Relaxed surfaces of MgIr2S4 (Fd-3m)

Miller indices refer to the conventional cell with roughly a = 10.1 Å. A slab's termination, or an adsorbate's site, needn't be the most stable one. Unless it was free, the lattice is the bulk crystal's, which may come from another functional.

A (100) slab (24 Ir, 12 Mg and 48 S atoms), relaxed in r2SCAN with the first 30 atoms held:
84
Lattice="7.1785 0 0 0 14.357 0 0 0 29.5479" pbc="T T F"
Mg 3.589 5.384 12.236
Mg 3.589 12.562 12.236
S 1.561 1.795 13.339
S 5.618 1.795 13.339
S 1.561 8.973 13.339
S 5.618 8.973 13.339
Ir 0 0 13.505
Ir 0 3.589 13.505
Ir 0 7.178 13.505
Ir 0 10.768 13.505
S 1.561 5.384 13.67
S 5.618 5.384 13.67
S 1.561 12.562 13.67
S 5.618 12.562 13.67
Mg 3.589 1.795 14.774
Mg 3.589 8.973 14.774
S 0 3.823 15.877
S 0 6.944 15.877
S 0 11.002 15.877
S 0 14.123 15.877
Ir 1.795 5.384 16.043
Ir 5.384 5.384 16.043
Ir 1.795 12.562 16.043
Ir 5.384 12.562 16.043
S 3.589 3.823 16.208
S 3.589 6.944 16.208
S 3.589 11.002 16.208
S 3.589 14.123 16.208
Mg 0 1.795 17.312
Mg 0 8.973 17.312
Mg 0 0.398 8.191
S 1.954 12.74 8.293
S 5.225 12.74 8.293
S 2.088 5.443 8.359
S 5.091 5.443 8.359
Ir 3.589 0.064 8.546
Ir 3.589 3.701 8.549
Ir 3.589 7.266 8.546
S 1.997 1.817 8.556
S 5.182 1.817 8.556
S 2.043 9.075 8.569
S 5.136 9.075 8.569
Ir 3.589 10.831 8.556
Mg 0 5.403 9.623
Mg 0 12.352 9.729
S 3.589 0.293 10.783
S 3.589 3.332 10.779
S 3.589 7.468 10.773
S 3.589 10.512 10.781
Ir 1.813 1.809 10.97
Ir 5.365 1.809 10.97
Ir 1.821 8.975 10.972
Ir 5.357 8.975 10.972
S 0 0.223 11.091
S 0 3.375 11.128
S 0 7.409 11.126
S 0 10.49 11.17
S 2.018 5.384 18.405
S 5.161 5.384 18.405
S 1.994 12.562 18.452
S 5.184 12.562 18.452
Ir 3.589 0.073 18.585
Ir 3.589 3.59 18.57
Ir 3.589 7.177 18.571
Ir 3.589 10.693 18.585
S 2.067 1.837 18.765
S 5.112 1.837 18.765
S 2.067 8.929 18.766
S 5.112 8.929 18.766
Mg 0 5.384 19.883
Mg 0 12.56 19.964
Mg 3.589 12.562 20.571
Ir 1.77 1.904 20.985
Ir 5.408 1.904 20.985
S 3.589 3.48 20.977
S 3.589 7.286 20.978
Ir 1.77 8.863 20.987
Ir 5.408 8.863 20.987
S 3.589 0.437 21.051
S 3.589 10.33 21.051
S 0 0.319 21.156
S 0 3.373 21.195
S 0 7.394 21.197
S 0 10.448 21.161

A (311) slab (32 Ir, 16 Mg and 64 S atoms), relaxed in r2SCAN:
112
Lattice="12.4335 0 0 4.1445 13.7457 0 0 0 26.5637" pbc="T T F"
S 11.246 11.15 7.761
S 7.331 1.093 7.853
S 1.25 1.488 7.913
S 2.11 4.981 8.047
S 8.942 8.086 8.04
S 3.114 8.467 8.041
S 8.145 5.304 8.056
S 4.193 11.885 8.131
Mg 13.075 9.325 8.321
Ir 6.905 7.172 8.431
Mg 11.502 2.107 8.585
Ir 2.98 2.854 8.739
Ir 6.115 13.162 8.746
Ir 10.163 6.257 8.827
Ir 3.909 6.357 8.787
Ir 4.948 9.746 8.814
Ir 12.397 12.95 8.808
Mg 7.172 3.206 9.002
Mg 9.372 10.302 9.028
S 3.882 0.713 9.173
S 4.829 4.193 9.409
S 6.945 11.022 9.429
S 10.157 0.411 9.647
S 11.331 4.311 9.58
S 12.204 7.306 9.553
S 13.597 11.167 9.783
S 5.397 7.756 9.862
Ir 13.423 5.315 10.2
Ir 15.585 12.237 10.322
S 2.178 3.386 10.763
S 5.239 13.202 10.814
S 2.977 6.256 10.853
S 4.291 10.345 10.914
S 9.638 6.463 11.016
S 11.691 13.289 10.95
Mg 5.129 0.338 11.201
S 8.391 3.068 11.224
Mg 7.289 7.168 11.288
S 10.513 9.969 11.276
Ir 4.086 4.396 11.699
Ir 6.245 11.276 11.735
Ir 9.264 0.928 11.783
Ir 10.323 4.374 11.767
Ir 11.381 7.804 11.773
Ir 12.45 11.255 11.832
Mg 1.031 1.585 12.066
Mg 3.129 8.448 12.104
S 12.281 5.647 12.28
S 14.373 12.571 12.37
S 11.091 2.252 12.57
S 5.182 2.437 12.575
S 6.067 5.423 12.623
S 13.218 9.13 12.601
S 7.294 9.309 12.646
S 8.222 12.295 12.635
Ir 7.225 3.441 13.259
Ir 9.353 10.305 13.305
S 8.356 1.451 13.929
S 9.284 4.437 13.918
S 10.511 8.323 13.941
S 3.36 4.616 13.962
S 11.396 11.309 13.989
S 5.487 11.494 13.993
S 2.205 1.174 14.194
S 4.297 8.099 14.284
Mg 13.449 5.298 14.459
Mg 15.547 12.161 14.497
Ir 4.128 2.491 14.732
Ir 10.333 2.47 14.829
Ir 5.197 5.942 14.791
Ir 6.255 9.371 14.797
Ir 7.314 12.818 14.781
Ir 12.492 9.35 14.865
S 6.065 3.776 15.288
Mg 9.289 6.578 15.276
S 8.187 10.677 15.34
Mg 11.449 13.407 15.363
S 6.94 7.283 15.548
S 4.887 0.457 15.613
S 12.287 3.401 15.65
S 11.339 0.543 15.75
S 13.601 7.489 15.711
S 14.4 10.36 15.801
Ir 0.993 1.509 16.241
Ir 3.155 8.431 16.363
S 11.181 5.99 16.702
S 2.981 2.579 16.781
S 6.421 13.335 16.917
S 4.374 6.439 17.011
S 5.247 9.434 16.984
S 9.633 2.723 17.135
S 11.749 9.553 17.155
S 12.696 13.033 17.39
Mg 7.206 3.444 17.536
Mg 9.406 10.54 17.562
Ir 11.63 3.999 17.75
Ir 6.415 7.489 17.737
Ir 10.463 0.584 17.818
Ir 4.181 0.795 17.755
Ir 12.669 7.389 17.776
Ir 13.598 10.892 17.825
Mg 5.076 11.638 17.979
Ir 9.673 6.573 18.133
Mg 3.503 4.42 18.243
S 12.385 1.861 18.433
S 13.464 5.279 18.523
S 7.636 5.659 18.524
S 8.433 8.442 18.508
S 14.468 8.765 18.517
S 15.328 12.257 18.651
S 9.247 12.653 18.711
S 5.332 2.595 18.803

A (100) slab (12 Ir, 6 Mg and 24 S atoms), relaxed in r2SCAN with the first 14 atoms held:
42
Lattice="7.1785 0 0 0 7.1785 0 0 0 28.4444" pbc="T T F"
Mg 1.795 3.589 12.236
S 5.384 1.561 13.339
S 5.384 5.618 13.339
Ir 0 0 13.505
Ir 3.589 0 13.505
S 1.795 1.561 13.67
S 1.795 5.618 13.67
Mg 5.384 3.589 14.774
S 0.234 0 15.877
S 3.355 0 15.877
Ir 1.795 1.795 16.043
Ir 1.795 5.384 16.043
S 0.234 3.589 16.208
S 3.355 3.589 16.208
S 1.621 2.018 8.307
S 1.621 5.161 8.307
Mg 6.513 0 8.442
S 5.255 2.047 8.536
Ir 3.401 3.589 8.548
Ir 7.055 3.589 8.521
S 5.255 5.131 8.536
Mg 1.968 0 9.693
S 3.828 3.589 10.811
S 6.88 3.589 10.778
Ir 5.365 1.82 10.964
Ir 5.365 5.359 10.964
S 6.962 0 11.055
S 3.843 0 11.156
Mg 5.375 0 17.391
S 1.796 2.017 18.417
S 1.796 5.162 18.417
Ir 3.611 3.589 18.578
Ir 7.159 3.589 18.579
S 5.385 2.083 18.756
S 5.385 5.096 18.756
Mg 1.795 0 19.942
Ir 5.382 1.785 20.968
S 3.822 3.589 20.986
S 6.944 3.589 20.985
Ir 5.382 5.394 20.968
S 3.867 0 21.173
S 6.897 0 21.165

A (111) slab (16 Ir, 8 Mg and 32 S atoms), relaxed in r2SCAN:
56
Lattice="7.1785 0 0 0 12.4335 0 0 0 26.0424" pbc="T T F"
Ir 5.384 3.074 7.42
Mg 1.795 5.151 8.192
Mg 5.384 11.293 8.618
S 0.242 10.231 8.71
S 3.348 10.231 8.71
S 5.384 1.3 8.802
S 3.827 3.985 8.777
S 6.941 3.985 8.777
S 5.384 7.223 8.835
S 1.795 7.365 8.833
S 1.795 1.038 8.889
Ir 3.591 8.264 10.035
Ir 7.176 8.264 10.035
Ir 0.015 2.053 10.119
Ir 3.574 2.053 10.119
Ir 5.384 5.195 10.086
Ir 1.795 11.39 10.065
S 1.795 9.312 11.241
S 5.384 3.105 11.349
S 3.84 6.374 11.436
S 6.927 6.374 11.436
S 5.384 9.071 11.399
S 0.244 0.108 11.469
S 3.346 0.108 11.469
S 1.795 2.802 11.486
Mg 1.795 5.197 12.235
Mg 5.384 11.385 12.339
Ir 1.795 1.008 13.049
Ir 5.384 7.281 12.993
Mg 1.795 9.337 13.704
Mg 5.384 3.092 13.807
S 0.251 1.915 14.606
S 3.338 1.915 14.606
S 5.384 5.487 14.556
S 3.833 8.181 14.573
S 6.935 8.181 14.573
S 1.795 11.652 14.643
S 1.795 5.184 14.693
S 5.384 11.411 14.802
Ir 3.605 6.236 15.923
Ir 7.163 6.236 15.923
Ir 0.002 0.025 16.008
Ir 3.587 0.025 16.008
Ir 1.795 3.094 15.957
Ir 5.384 9.333 15.977
S 5.384 0.924 17.21
S 1.795 1.066 17.207
S 1.795 6.989 17.24
S 5.384 7.251 17.154
S 0.238 4.304 17.266
S 3.352 4.304 17.266
S 3.831 10.492 17.333
S 6.937 10.492 17.333
Mg 1.795 9.43 17.425
Mg 5.384 3.138 17.851
Ir 1.795 5.215 18.622

A (110) slab (12 Ir, 6 Mg and 24 S atoms), relaxed in r2SCAN with the first 14 atoms held:
42
Lattice="7.1785 0 0 0 10.1519 0 0 0 23.5272" pbc="T T F"
S 5.384 0.166 10.749
S 1.795 9.986 10.749
Ir 5.384 2.538 10.983
Ir 1.795 7.614 10.983
S 5.384 4.91 11.217
S 1.795 5.241 11.217
Mg 1.795 1.269 12.778
S 3.823 2.703 12.778
S 6.944 2.703 12.778
Ir 0 5.076 12.778
Ir 3.589 5.076 12.778
S 0.234 7.448 12.778
S 3.355 7.448 12.778
Mg 5.384 8.883 12.778
S 5.384 4.785 7.094
S 1.795 5.367 7.094
S 5.384 0.189 7.588
Ir 5.384 2.608 7.592
Ir 1.795 7.544 7.592
S 1.795 9.963 7.588
Mg 1.795 3.939 9.018
Mg 5.384 6.213 9.018
Ir 0 0 9.185
Ir 3.589 0 9.185
S 3.828 2.339 9.203
S 6.94 2.339 9.203
S 0.238 7.813 9.203
S 3.351 7.813 9.203
S 5.384 4.888 14.321
S 1.795 5.264 14.321
Ir 5.384 2.524 14.6
Ir 1.795 7.628 14.6
S 5.384 0.228 14.866
S 1.795 9.924 14.866
Mg 1.795 3.415 15.841
Mg 5.384 6.737 15.841
Ir 0 0 16.167
Ir 3.589 0 16.167
S 3.797 2.323 16.368
S 6.97 2.323 16.368
S 0.208 7.828 16.368
S 3.381 7.828 16.368
